Relaxed point defects in Bi2TeO6 (P212121)

Each is one defect in a periodic cell, named by the atoms that it adds and removes. Nearby atoms may have rearranged, and its site needn't be the most stable one. Unless it was free, the lattice is the bulk crystal's, which may come from another functional.

Bi in place of one O atom (Bi17O47Te8, charge +2, atomic moments summing to 0.8 μB), loosely relaxed in r2SCAN:
72
Lattice="8.9925 -5.6784 0 8.9925 5.6784 0 0 0 10.6604" pbc="T T T"
O 11.059 -2.92 0.088
O 11.121 2.865 0.149
O 5.309 -2.207 0.484
Bi 3.907 1.138 0.513
O 7.939 -2.351 0.719
Bi 12.915 1.768 0.91
O 5.425 3.399 0.895
O 8.169 3.237 1.049
Te 6.59 -1.139 1.401
Bi 9.747 -1.432 1.502
Te 15.878 -1.162 1.558
Bi 10.129 4.343 1.742
O 8.074 -0.001 1.887
O 2.438 0.596 1.944
O 17.295 0.028 2.026
Bi 12.788 -1.38 2.219
O 14.465 0.055 2.212
O 5.239 -0.047 2.267
O 11.449 0.57 2.275
O 12.507 2.79 2.928
O 6.597 -2.087 3.045
O 9.618 -2.795 3.313
O 6.756 3.713 3.337
O 9.824 2.748 3.389
Bi 7.942 -4.124 3.737
Bi 7.97 1.518 3.677
Te 11.301 -3.983 3.772
Te 11.288 1.605 3.926
Bi 4.983 -1.182 4.338
O 0.908 0.504 4.268
O 9.859 0.446 4.473
O 3.504 0.474 4.799
O 12.605 0.521 4.8
Bi 14.32 -1.352 4.994
O 6.727 0.099 5.167
O 16.028 -0.008 5.36
O 11.247 -2.904 5.51
O 11.349 2.734 5.521
O 7.969 2.308 5.889
O 8.1 -3.401 5.984
O 5.283 2.374 6.181
O 5.425 -3.376 6.329
Bi 9.616 -1.656 6.3
Bi 9.555 4.005 6.312
Te 6.698 1.184 6.78
Te 15.856 1.165 6.907
Bi 3.298 1.307 6.96
Bi 12.487 1.296 6.987
O 5.214 0.09 7.336
O 14.373 -0.08 7.36
O 2.183 -0.771 7.539
O 11.283 -0.769 7.555
O 7.971 0.057 7.721
O 17.182 0.063 7.801
O 9.956 -2.862 8.234
O 9.88 2.837 8.267
O 6.784 2.201 8.419
O 6.826 -3.617 8.598
O 12.721 -2.884 8.727
O 12.692 2.861 8.728
Bi 5.61 -1.566 8.885
Bi 14.529 -1.528 9.134
Te 11.217 -1.739 9.21
Te 11.173 3.954 9.196
Bi 8.383 1.188 9.619
Bi 8.534 -4.493 9.746
O 3.612 -0.498 9.759
O 9.856 -0.625 9.965
O 12.592 -0.595 9.978
O 9.953 5.061 10.12
O 6.515 -0.023 10.447
O 15.831 -0.191 10.538

Bi in place of one O atom (Bi17O47Te8, charge +4, atomic moments summing to 0.8 μB), loosely relaxed in r2SCAN:
72
Lattice="8.9925 -5.6784 0 8.9925 5.6784 0 0 0 10.6604" pbc="T T T"
O 11.107 2.898 0.14
O 11.082 -2.85 0.251
O 5.334 -2.19 0.481
Bi 4.04 1.054 0.59
O 5.528 3.293 0.661
O 7.933 -2.346 0.819
Bi 12.913 1.829 0.882
O 8.261 3.191 1.071
Te 6.578 -1.124 1.428
Te 15.9 -1.245 1.491
Bi 9.686 -1.372 1.613
Bi 12.771 -1.404 1.705
Bi 10.135 4.325 1.735
O 8.021 0.055 1.908
O 14.427 -0.043 2.026
O 17.26 -0.027 2.037
O 2.483 0.723 2.118
O 11.492 0.54 2.19
O 5.196 -0.063 2.273
O 12.535 2.765 2.914
O 6.599 -2.036 3.108
O 6.578 3.618 3.217
O 9.682 -2.9 3.305
O 9.854 2.703 3.293
Bi 7.9 -4.139 3.692
Bi 7.964 1.538 3.697
Te 11.217 -4.063 3.878
Te 11.307 1.558 3.863
Bi 4.997 -1.21 4.41
O 0.845 0.434 4.371
O 9.866 0.413 4.411
O 3.532 0.545 4.85
O 12.608 0.481 4.763
Bi 14.278 -1.283 4.986
O 6.681 0.153 5.206
O 16.016 -0.007 5.261
O 11.255 -2.873 5.511
O 11.348 2.707 5.457
O 8.095 -3.376 5.945
O 7.972 2.351 5.909
O 5.414 -3.348 6.235
O 5.301 2.51 6.325
Bi 9.57 4.043 6.299
Bi 9.622 -1.632 6.388
Te 6.706 1.247 6.812
Te 15.835 1.177 6.834
Bi 12.47 1.35 6.932
Bi 3.318 1.353 7.045
O 14.352 -0.117 7.149
O 5.218 0.178 7.411
O 2.211 -0.731 7.528
O 11.323 -0.75 7.715
O 17.155 0.052 7.725
O 7.971 0.119 7.752
O 9.962 -2.88 8.289
O 9.892 2.871 8.268
O 6.83 2.268 8.483
O 6.739 -3.685 8.554
O 12.7 2.88 8.707
O 12.701 -2.881 8.868
Bi 5.622 -1.551 8.894
Bi 14.593 -1.594 8.995
Te 11.184 3.982 9.182
Te 11.17 -1.765 9.319
Bi 8.493 -4.549 9.7
Bi 8.423 1.216 9.671
O 3.643 -0.504 9.773
O 9.801 -0.652 10.049
O 0.995 -0.567 10.115
O 12.537 -0.648 10.306
O 15.931 -0.349 10.434
O 6.478 0.017 10.482

Bi in place of one Te atom (Bi17O48Te7, charge -3), loosely relaxed in r2SCAN:
72
Lattice="8.9925 -5.6784 0 8.9925 5.6784 0 0 0 10.6604" pbc="T T T"
O 11.235 -2.796 0.047
O 11.212 2.878 0.172
O 14.532 -2.17 0.489
O 5.377 -2.295 0.588
O 8.096 -2.439 0.768
O 8.175 3.375 0.778
Bi 3.988 1.644 0.868
Bi 12.911 1.522 0.973
Te 15.817 -1.118 1.398
Te 6.714 -1.26 1.479
Bi 10.122 4.362 1.611
Bi 9.996 -1.553 1.73
O 2.341 0.65 1.755
O 17.275 0.05 1.881
O 8.242 -0.199 2.05
O 11.347 0.47 2.203
O 14.458 -0.029 2.325
O 5.496 -0.09 2.455
O 12.793 -2.762 2.693
O 12.43 2.696 2.868
O 6.66 -2.303 3.064
O 9.66 2.529 3.075
O 6.776 3.613 3.09
O 9.503 -2.807 3.563
Bi 7.841 1.387 3.67
Bi 7.879 -4.287 3.782
Te 11.156 1.56 3.795
Bi 11.323 -4.198 3.871
Bi 13.886 -1.362 4.098
Bi 5.087 -1.327 4.48
O 0.583 0.013 4.519
O 9.781 0.377 4.455
O 12.486 0.552 4.723
O 3.717 0.202 5.161
O 6.768 -0.03 5.348
O 11.128 2.813 5.286
O 15.634 0.054 5.384
O 11.504 -2.666 5.668
O 8.013 2.262 5.785
O 8.065 -3.431 5.937
Bi 9.421 4.224 6.144
O 5.358 -3.165 6.234
Bi 9.701 -1.649 6.22
O 5.338 2.374 6.18
Te 6.772 1.266 6.832
Te 15.701 1.269 6.854
Bi 12.321 1.452 6.925
Bi 3.44 1.382 7.027
O 2.089 -0.812 7.501
O 11.127 -0.499 7.605
O 14.162 0.351 7.575
O 5.344 0.292 7.651
O 16.987 0.098 7.768
O 8.091 0.179 7.759
O 10.008 -2.722 8.27
O 6.992 2.38 8.394
O 10.017 2.653 8.391
O 6.938 -3.389 8.482
O 12.767 -2.605 8.593
O 12.721 2.84 8.682
Bi 14.6 -1.375 9.001
Bi 5.554 -1.447 9.085
Te 11.257 -1.555 9.214
Te 11.214 3.945 9.182
Bi 8.564 1.322 9.624
Bi 8.488 -4.385 9.69
O 3.591 -0.498 9.729
O 12.642 -0.4 9.881
O 9.94 -0.548 10.139
O 9.908 5.019 10.052
O 15.701 0.088 10.508
O 6.656 -0.09 10.59

Bi in place of one Te atom (Bi17O48Te7, charge -1), loosely relaxed in r2SCAN:
72
Lattice="8.9925 -5.6784 0 8.9925 5.6784 0 0 0 10.6604" pbc="T T T"
O 11.208 -2.81 0.092
O 11.207 2.856 0.09
O 5.407 -2.248 0.605
O 14.464 -2.214 0.572
O 8.111 -2.382 0.803
O 8.144 3.333 0.801
Bi 3.978 1.623 0.96
Bi 12.928 1.576 0.973
Te 15.78 -1.159 1.445
Te 6.741 -1.199 1.474
Bi 10.088 4.314 1.592
Bi 10.024 -1.438 1.656
O 8.243 -0.11 2.034
O 17.261 -0.03 1.956
O 2.341 0.643 2.009
O 11.319 0.612 2.17
O 5.471 -0.059 2.437
O 14.457 -0.044 2.385
O 12.683 -2.86 2.843
O 12.496 2.756 2.888
O 6.687 -2.192 3.118
O 6.74 3.568 3.128
O 9.712 2.683 3.213
O 9.589 -2.874 3.417
Bi 7.883 -4.274 3.747
Bi 7.901 1.435 3.707
Te 11.206 1.62 3.817
Bi 11.245 -4.091 3.881
Bi 13.991 -1.28 4.253
Bi 5.079 -1.27 4.383
O 0.719 0.252 4.51
O 9.832 0.439 4.465
O 12.53 0.571 4.707
O 3.619 0.417 4.913
O 6.793 -0.001 5.273
O 15.728 -0.011 5.307
O 11.247 2.826 5.357
O 11.368 -2.778 5.577
O 8.053 -3.446 5.932
O 8.04 2.259 5.884
O 5.354 -3.281 6.171
O 5.349 2.368 6.186
Bi 9.519 4.144 6.231
Bi 9.6 -1.643 6.316
Te 6.75 1.212 6.815
Te 15.712 1.201 6.822
Bi 12.383 1.407 6.917
Bi 3.443 1.371 7.004
O 5.288 0.122 7.441
O 2.14 -0.712 7.485
O 14.2 0.178 7.454
O 11.144 -0.61 7.572
O 17.01 0.053 7.749
O 8.052 0.099 7.755
O 9.967 -2.767 8.283
O 9.958 2.83 8.267
O 6.856 -3.478 8.467
O 6.856 2.226 8.455
O 12.75 -2.692 8.629
O 12.737 2.909 8.601
Bi 14.568 -1.425 9.04
Bi 5.565 -1.455 9.065
Te 11.255 -1.611 9.213
Te 11.233 3.997 9.153
Bi 8.479 1.268 9.646
Bi 8.456 -4.433 9.668
O 3.617 -0.478 9.751
O 12.634 -0.434 9.854
O 9.932 5.068 10.045
O 9.937 -0.572 10.114
O 15.681 0.029 10.549
O 6.679 -0.018 10.577

Bi in place of one Te atom (Bi17O48Te7, charge -2, atomic moments summing to 0.9 μB), loosely relaxed in r2SCAN:
72
Lattice="8.9925 -5.6784 0 8.9925 5.6784 0 0 0 10.6604" pbc="T T T"
O 11.229 -2.806 0.073
O 11.215 2.869 0.132
O 14.505 -2.192 0.531
O 5.387 -2.269 0.608
O 8.099 -2.409 0.788
O 8.164 3.36 0.785
Bi 4.005 1.636 0.917
Bi 12.919 1.548 0.97
Te 15.803 -1.135 1.42
Te 6.726 -1.227 1.48
Bi 10.112 4.342 1.599
Bi 10.004 -1.493 1.692
O 17.273 0.017 1.91
O 2.357 0.65 1.882
O 8.241 -0.155 2.051
O 11.325 0.548 2.18
O 14.457 -0.036 2.352
O 5.484 -0.073 2.458
O 12.77 -2.809 2.766
O 12.46 2.729 2.875
O 6.672 -2.245 3.097
O 6.771 3.601 3.111
O 9.685 2.619 3.15
O 9.523 -2.834 3.502
Bi 7.871 1.414 3.694
Bi 7.87 -4.287 3.768
Te 11.179 1.593 3.803
Bi 11.281 -4.133 3.882
Bi 13.94 -1.318 4.167
Bi 5.087 -1.301 4.432
O 0.65 0.125 4.52
O 9.804 0.419 4.463
O 12.508 0.562 4.707
O 3.666 0.307 5.027
O 6.783 -0.013 5.305
O 15.683 0.005 5.347
O 11.195 2.826 5.319
O 11.435 -2.712 5.646
O 8.019 2.271 5.84
O 8.056 -3.441 5.938
Bi 9.475 4.217 6.147
O 5.35 -3.235 6.194
O 5.339 2.367 6.192
Bi 9.647 -1.643 6.284
Te 6.76 1.235 6.826
Te 15.701 1.228 6.831
Bi 12.354 1.427 6.915
Bi 3.443 1.372 7.018
O 2.101 -0.77 7.483
O 5.316 0.176 7.523
O 14.178 0.252 7.51
O 11.128 -0.549 7.6
O 8.075 0.144 7.759
O 16.999 0.07 7.752
O 9.987 -2.747 8.285
O 9.979 2.73 8.337
O 6.907 2.287 8.438
O 6.891 -3.444 8.47
O 12.759 -2.648 8.605
O 12.729 2.874 8.631
Bi 14.581 -1.403 9.022
Bi 5.561 -1.457 9.082
Te 11.26 -1.583 9.218
Te 11.217 3.961 9.16
Bi 8.536 1.305 9.631
Bi 8.471 -4.412 9.675
O 3.599 -0.494 9.724
O 12.642 -0.422 9.874
O 9.922 5.044 10.043
O 9.941 -0.565 10.135
O 15.692 0.059 10.526
O 6.663 -0.051 10.592

Te in place of one O atom (Bi16O47Te9, charge +2), loosely relaxed in r2SCAN:
72
Lattice="8.9925 -5.6784 0 8.9925 5.6784 0 0 0 10.6604" pbc="T T T"
O 11.18 2.859 0.108
O 5.342 -2.241 0.479
Bi 3.853 1.193 0.487
O 7.999 -2.294 0.654
Bi 12.965 1.65 1.086
O 8.037 3.318 1.066
O 14.272 -2.239 1.223
Bi 9.86 -1.317 1.398
Te 6.63 -1.133 1.352
Te 15.829 -1.01 1.677
Bi 10.069 4.254 1.673
O 8.087 0.017 1.866
O 17.362 0.098 1.98
O 2.409 0.595 2.02
O 5.251 -0.072 2.239
O 11.253 0.737 2.248
Te 12.763 -1.855 2.49
O 14.633 0.258 2.452
O 6.651 -2.082 3.018
O 12.549 2.789 3.001
O 9.754 -2.945 3.074
O 6.879 3.832 3.439
O 9.795 2.84 3.48
Bi 7.914 -4.131 3.712
Te 11.231 -4.072 3.704
Bi 7.939 1.565 3.652
Te 11.235 1.621 3.944
Bi 5.011 -1.194 4.237
O 0.879 0.481 4.359
O 9.788 0.481 4.5
O 3.565 0.573 4.624
O 12.526 0.512 4.819
Bi 14.35 -1.239 4.966
O 6.724 0.13 5.135
O 11.283 -2.848 5.264
O 16.107 0.072 5.383
O 11.341 2.731 5.564
O 7.957 2.348 5.853
O 8.09 -3.296 5.969
O 5.281 2.419 6.143
Bi 9.62 -1.597 6.221
O 5.425 -3.412 6.305
Bi 9.559 4.043 6.301
Te 6.692 1.223 6.735
Te 15.904 1.222 6.92
Bi 3.334 1.359 6.878
Bi 12.498 1.302 6.989
O 5.194 0.145 7.321
O 11.361 -0.872 7.431
O 14.452 -0.068 7.426
O 2.153 -0.677 7.565
O 7.985 0.078 7.659
O 17.218 0.131 7.825
O 9.953 -2.878 8.142
O 9.884 2.865 8.254
O 6.814 2.231 8.372
O 6.858 -3.541 8.597
O 12.693 2.955 8.612
O 12.741 -2.973 8.709
Bi 5.596 -1.537 8.9
Te 11.233 -1.788 9.117
Bi 14.543 -1.476 9.128
Te 11.178 3.981 9.188
Bi 8.397 1.205 9.544
Bi 8.55 -4.422 9.771
O 9.902 -0.617 9.847
O 3.603 -0.47 9.799
O 12.596 -0.641 9.861
O 9.932 5.064 10.127
O 6.504 0.021 10.429
O 10.977 -2.974 10.642
O 15.686 -0.133 10.61

Te in place of one O atom (Bi16O47Te9, charge +4), relaxed in r2SCAN:
72
Lattice="8.9925 -5.6784 0 8.9925 5.6784 0 0 0 10.6604" pbc="T T T"
O 10.938 -2.871 0.137
O 11.075 2.924 0.088
Bi 3.841 1.701 0.496
O 5.381 3.289 0.502
O 5.505 -2.373 0.566
Bi 12.866 1.493 0.779
O 8.074 3.313 0.819
O 8.143 -2.5 1.114
Te 15.62 -1.195 1.384
Te 6.745 -1.251 1.49
Bi 9.894 4.352 1.468
Bi 10.035 -1.325 1.725
O 17.058 0.011 1.841
O 5.206 -0.075 2.102
O 8.131 -0.055 2.092
O 11.323 0.67 2.138
O 14.301 -0.057 2.263
O 12.022 -3.077 2.597
O 12.6 2.737 2.733
O 9.846 2.825 3.15
O 6.621 3.588 3.072
O 6.556 -2.077 3.217
Te 3.763 -0.826 3.246
Bi 7.825 -4.078 3.472
O 9.572 -2.56 3.704
Bi 7.996 1.615 3.691
Te 11.276 1.674 3.779
O 0.906 0.547 3.982
Te 11.073 -3.685 4.069
Bi 14.089 -1.075 4.34
O 9.876 0.585 4.468
O 3.531 0.843 4.614
O 12.575 0.628 4.688
O 15.748 0.151 5.078
Bi 5.811 -1.517 5.264
O 7.195 0.234 5.33
O 11.39 2.888 5.304
O 11.311 -2.746 5.663
O 7.738 -3.226 5.841
O 8.11 2.518 5.961
O 14.175 2.289 6.316
O 5.455 2.465 6.322
Bi 9.635 4.126 6.298
Bi 9.443 -1.448 6.416
Te 15.667 1.14 6.774
Bi 12.28 1.341 6.939
Te 6.92 1.363 6.891
Bi 3.605 1.341 7.018
O 14.179 -0.012 7.207
O 5.469 0.059 7.26
O 2.387 -0.704 7.468
O 11.197 -0.773 7.583
O 17.066 0.09 7.595
O 8.237 0.221 7.783
O 9.979 2.953 8.165
O 9.745 -2.743 8.312
O 6.705 -3.627 8.464
O 6.835 2.175 8.615
O 12.71 2.802 8.723
O 12.593 -3.017 8.915
Bi 14.461 -1.507 8.939
Bi 5.573 -1.569 9.09
Te 11.271 4.032 9.145
Te 11.095 -1.698 9.253
Bi 8.4 -4.462 9.614
O 3.688 -0.483 9.802
Bi 8.466 1.246 9.819
O 12.541 -0.595 9.866
O 0.968 -0.499 9.93
O 9.866 -0.579 10.165
O 15.551 -0.153 10.403
O 6.769 -0.155 10.542

Te in place of one O atom (Bi16O47Te9, charge +6), loosely relaxed in r2SCAN:
72
Lattice="8.9925 -5.6784 0 8.9925 5.6784 0 0 0 10.6604" pbc="T T T"
O 10.922 -2.727 0.239
O 11.493 3.068 0.3
O 5.388 3.24 0.389
Bi 3.779 1.861 0.579
Bi 13.093 1.047 0.657
O 8.032 3.307 0.814
O 5.311 -2.274 0.863
O 8.108 -2.438 1.238
Te 15.546 -1.282 1.381
Te 3.74 -1.31 1.478
Te 6.825 -1.116 1.621
Bi 9.663 4.481 1.674
Bi 10.095 -1.19 1.849
O 16.869 -0.015 1.939
O 8.203 0.106 2.085
O 11.425 0.843 2.103
O 14.118 -0.24 2.203
O 5.263 -0.105 2.208
O 12.234 -3.021 2.723
O 12.663 3.062 3
O 6.516 3.498 3.061
O 9.793 2.876 3.266
O 6.663 -1.898 3.386
Bi 7.891 -3.921 3.493
O 0.967 0.577 3.551
O 9.711 -2.541 3.715
Bi 7.984 1.581 3.836
Te 11.295 1.771 3.792
Te 11.178 -3.776 4.053
Bi 14.078 -1.085 4.391
O 9.941 0.545 4.367
O 12.663 0.76 4.646
O 3.375 0.662 4.829
Bi 5.146 -1.267 4.873
O 15.781 0.174 4.999
O 6.911 0.072 5.335
O 11.34 2.849 5.423
O 11.32 -2.76 5.655
O 8.147 -3.457 5.807
O 8.124 2.278 6.101
O 5.413 -3.151 6.162
Bi 9.459 -1.539 6.343
O 5.381 2.39 6.351
Bi 9.593 3.995 6.442
Te 15.778 1.206 6.659
Te 6.775 1.202 6.919
Bi 12.394 1.378 6.916
Bi 3.452 1.369 7.038
O 14.269 0.11 7.141
O 5.266 -0.051 7.301
O 2.297 -0.668 7.586
O 11.163 -0.729 7.614
O 17.037 0.026 7.625
O 7.98 0.014 7.877
O 6.839 -3.535 8.344
O 9.764 -2.771 8.344
O 10.031 2.876 8.352
O 6.716 2.097 8.622
O 12.793 2.912 8.635
Bi 14.503 -1.558 8.826
Bi 5.729 -1.532 8.916
O 12.56 -2.908 8.978
Te 11.328 4.031 9.213
Te 11.05 -1.646 9.275
Bi 8.463 -4.494 9.5
Bi 8.385 1.206 9.83
O 12.552 -0.546 9.888
O 3.803 -0.541 9.986
O 1.053 -0.524 10.061
O 9.874 -0.504 10.211
O 15.428 -0.169 10.434
O 6.778 -0.222 10.585

Te in place of one O atom (Bi16O47Te9, charge -2), relaxed in r2SCAN:
72
Lattice="8.9925 -5.6784 0 8.9925 5.6784 0 0 0 10.6604" pbc="T T T"
O 11.116 2.846 0.026
O 11.054 -2.927 0.21
O 5.386 -2.38 0.498
O 5.646 3.45 0.607
O 8.064 -2.402 0.821
Bi 3.92 1.315 0.816
Bi 12.934 1.518 1.005
O 8.23 3.385 0.957
Te 6.637 -1.272 1.419
Te 15.87 -0.977 1.366
Bi 10.15 4.316 1.548
Bi 9.946 -1.377 1.701
O 17.394 0.213 1.711
O 8.059 -0.1 1.999
O 14.659 0.356 2.037
O 5.212 -0.209 2.246
O 11.113 0.721 2.188
O 2.395 0.627 2.267
Te 12.854 -2.334 2.893
O 12.532 2.694 2.919
O 6.59 -2.209 3.085
O 6.948 4.075 3.165
O 9.63 -3.048 3.36
O 9.809 2.957 3.358
Bi 7.784 -4.217 3.542
Bi 7.847 1.716 3.461
Te 11.165 1.658 3.869
Te 11.111 -4.14 4.007
Bi 4.995 -1.17 4.334
O 0.754 0.279 4.415
O 9.599 0.705 4.491
O 6.503 0.334 4.742
O 12.362 0.473 4.733
O 3.395 0.413 4.903
Bi 14.721 -1.479 5.099
O 16.159 0.184 5.361
O 7.506 2.951 5.45
O 11.324 2.8 5.456
O 11.043 -3.175 5.686
O 8.005 -3.136 5.965
Bi 9.562 4.161 6.077
O 5.392 -3.336 6.205
O 5.201 2.367 6.432
Bi 9.481 -1.544 6.616
Te 6.717 1.155 6.677
Bi 12.515 1.273 6.867
Te 15.882 1.322 6.885
O 5.258 -0.107 7.082
Bi 3.335 1.229 7.118
O 14.461 0.039 7.322
O 2.163 -0.776 7.43
O 11.375 -0.808 7.688
O 17.274 0.271 7.719
O 8.174 -0.435 8.104
O 9.849 2.819 8.189
O 10.002 -2.818 8.384
O 6.851 -3.463 8.567
O 6.706 1.911 8.595
O 12.682 2.852 8.55
O 12.752 -2.977 8.927
Bi 5.542 -1.506 8.93
Bi 14.626 -1.664 9.078
Te 11.163 3.914 9.088
Te 11.335 -1.735 9.362
Bi 8.409 1.034 9.649
Bi 8.581 -4.408 9.743
O 3.569 -0.524 9.681
O 0.955 -0.588 9.974
O 12.762 -0.617 9.982
O 10.101 -0.573 10.231
O 15.86 -0.124 10.288
O 6.552 -0.093 10.547

Te in place of one O atom (Bi16O47Te9, charge -4), loosely relaxed in r2SCAN:
72
Lattice="8.9925 -5.6784 0 8.9925 5.6784 0 0 0 10.6604" pbc="T T T"
O 11.125 -2.877 0.123
O 11.197 2.915 0.15
O 5.676 3.516 0.458
O 5.324 -2.369 0.575
O 8.029 -2.467 0.82
Bi 3.995 1.363 0.755
O 8.229 3.395 0.867
Bi 12.908 1.497 1.036
Te 15.898 -0.958 1.279
Te 6.641 -1.304 1.475
O 17.428 0.262 1.578
Bi 10.172 4.374 1.591
Bi 9.973 -1.492 1.749
O 2.434 0.552 1.801
O 14.775 0.473 1.923
O 8.101 -0.199 2.08
O 11.066 0.639 2.226
O 5.303 -0.187 2.342
Te 12.865 -2.15 2.792
O 12.482 2.634 2.943
O 6.56 -2.309 3.096
O 6.989 4.15 3.092
O 9.721 2.836 3.314
Bi 7.755 -4.239 3.463
O 9.519 -2.926 3.516
Bi 7.794 1.648 3.494
Te 11.102 1.615 3.882
Te 11.108 -4.187 4.077
Bi 5.032 -1.195 4.445
O 0.654 0.128 4.483
O 9.548 0.652 4.538
O 12.312 0.469 4.786
O 6.641 0.169 4.883
Bi 14.649 -1.529 5.038
O 3.464 0.294 5.103
O 15.934 0.297 5.303
O 7.504 3.028 5.314
O 11.236 2.818 5.412
O 11.028 -3.257 5.807
O 7.958 -3.105 5.962
Bi 9.452 4.215 5.994
O 5.333 -3.198 6.272
Bi 9.524 -1.593 6.51
O 5.229 2.315 6.459
Te 6.824 1.136 6.808
Te 6.815 -4.297 6.866
Bi 12.435 1.33 6.902
O 5.399 -0.113 7.217
Bi 3.407 1.115 7.18
O 2.121 -0.914 7.448
O 14.36 0.175 7.363
O 11.347 -0.731 7.622
O 17.209 0.269 7.634
O 8.176 -0.264 8.039
O 9.969 -2.725 8.367
O 9.924 2.602 8.399
O 6.897 -3.438 8.566
O 6.743 1.938 8.67
O 12.712 2.785 8.68
O 12.75 -2.865 8.793
Bi 14.641 -1.622 8.974
Bi 5.566 -1.535 9.031
Te 11.179 3.864 9.134
Te 11.341 -1.658 9.304
O 3.582 -0.511 9.606
Bi 8.608 -4.425 9.716
Bi 8.517 1.12 9.714
O 12.779 -0.533 9.88
O 9.937 5.032 9.971
O 10.12 -0.527 10.217
O 15.898 -0.098 10.19
O 6.586 -0.141 10.604

Te in place of one O atom (Bi16O47Te9, charge +3, atomic moments summing to 0.8 μB), loosely relaxed in r2SCAN:
72
Lattice="8.9925 -5.6784 0 8.9925 5.6784 0 0 0 10.6604" pbc="T T T"
O 11.085 -2.9 0.049
O 11.106 2.94 0.188
O 5.336 -2.191 0.465
Bi 3.925 1.182 0.502
O 7.965 -2.335 0.689
Bi 12.908 1.853 0.85
O 14.335 -2.255 0.995
O 8.159 3.232 1.043
Te 6.621 -1.118 1.38
Bi 9.779 -1.435 1.47
Te 15.89 -1.176 1.568
Bi 10.132 4.394 1.766
O 8.112 0.009 1.866
O 17.251 0.053 2.043
O 2.458 0.664 1.965
Te 12.824 -1.251 2.064
O 5.268 -0.029 2.247
O 14.335 0.011 2.213
O 11.588 0.478 2.331
O 12.514 2.79 2.909
O 6.623 -2.07 3.026
O 9.632 -2.79 3.289
O 9.87 2.701 3.304
O 6.751 3.751 3.339
Bi 8 1.519 3.655
Bi 7.948 -4.1 3.759
Te 11.3 -3.935 3.767
Te 11.326 1.607 3.943
Bi 5.01 -1.135 4.3
O 0.923 0.528 4.261
O 9.882 0.444 4.456
O 3.547 0.552 4.747
O 12.633 0.552 4.856
Bi 14.277 -1.32 4.98
O 6.744 0.121 5.145
O 15.99 -0.012 5.351
O 11.247 -2.876 5.484
O 11.331 2.742 5.525
O 8.006 2.316 5.869
O 8.082 -3.409 5.997
O 5.315 2.427 6.177
Bi 9.59 -1.624 6.273
Bi 9.541 4.034 6.335
O 5.4 -3.37 6.359
Te 6.723 1.21 6.76
Te 15.826 1.162 6.903
Bi 3.322 1.33 6.935
Bi 12.452 1.319 7.019
O 14.34 -0.128 7.295
O 5.228 0.123 7.309
O 11.253 -0.767 7.495
O 2.188 -0.734 7.544
O 7.991 0.07 7.698
O 17.142 0.054 7.806
O 9.935 -2.846 8.225
O 9.881 2.882 8.289
O 6.81 2.22 8.398
O 6.768 -3.651 8.613
O 12.734 -2.862 8.685
O 12.68 2.883 8.785
Bi 5.609 -1.543 8.86
Bi 14.538 -1.501 9.068
Te 11.221 -1.721 9.162
Te 11.17 4.01 9.208
Bi 8.399 1.201 9.601
Bi 8.52 -4.455 9.736
O 3.622 -0.46 9.76
O 12.616 -0.54 9.835
O 9.893 -0.595 9.954
O 0.965 -0.56 10.142
O 6.528 -0.009 10.429
O 15.772 -0.185 10.585

Te in place of one O atom (Bi16O47Te9, charge +1, atomic moments summing to 0.8 μB), loosely relaxed in r2SCAN:
72
Lattice="8.9925 -5.6784 0 8.9925 5.6784 0 0 0 10.6604" pbc="T T T"
O 11.191 2.834 0.076
O 5.355 -2.248 0.498
Bi 3.809 1.173 0.577
O 8.02 -2.312 0.701
O 14.4 -2.092 0.998
O 8.089 3.368 1.012
Bi 12.991 1.597 1.088
Te 6.649 -1.146 1.371
Bi 9.897 -1.343 1.476
Te 15.87 -0.956 1.615
Bi 10.097 4.242 1.638
O 8.107 -0.002 1.905
O 17.413 0.134 1.943
O 2.374 0.554 2.062
O 11.244 0.743 2.21
O 5.263 -0.075 2.26
Te 12.845 -2.139 2.433
O 14.681 0.305 2.431
O 6.646 -2.087 3.042
O 12.562 2.764 2.996
O 9.675 -2.927 3.179
O 6.909 3.869 3.374
O 9.792 2.834 3.462
Bi 7.935 1.57 3.649
Bi 7.866 -4.134 3.699
Te 11.187 -4.088 3.798
Te 11.233 1.609 3.916
Bi 5.002 -1.199 4.272
O 0.825 0.451 4.398
O 9.779 0.477 4.468
O 3.491 0.486 4.739
O 12.518 0.486 4.784
Bi 14.344 -1.235 4.884
O 6.726 0.135 5.141
O 11.217 -2.91 5.413
O 16.093 0.039 5.386
O 11.338 2.722 5.533
O 7.953 2.361 5.844
O 8.068 -3.311 5.955
O 5.272 2.421 6.128
Bi 9.584 -1.612 6.249
O 5.422 -3.424 6.254
Bi 9.565 4.06 6.267
Te 6.69 1.242 6.738
Te 15.887 1.207 6.911
Bi 3.338 1.347 6.938
Bi 12.495 1.294 6.965
O 5.221 0.139 7.329
O 14.43 -0.054 7.418
O 11.293 -0.804 7.471
O 2.164 -0.705 7.529
O 7.995 0.113 7.665
O 17.222 0.134 7.804
O 9.926 -2.834 8.161
O 9.887 2.86 8.237
O 6.799 2.248 8.377
O 6.86 -3.531 8.573
O 12.707 2.927 8.582
O 12.729 -2.889 8.717
Bi 5.586 -1.527 8.927
Te 11.207 -1.74 9.143
Bi 14.527 -1.46 9.164
Te 11.195 3.963 9.166
Bi 8.404 1.23 9.556
Bi 8.558 -4.413 9.76
O 3.614 -0.499 9.762
O 9.881 -0.59 9.914
O 12.574 -0.585 9.878
O 0.967 -0.609 10.098
O 6.542 0.009 10.452
O 10.941 -2.959 10.635
O 15.746 -0.033 10.564
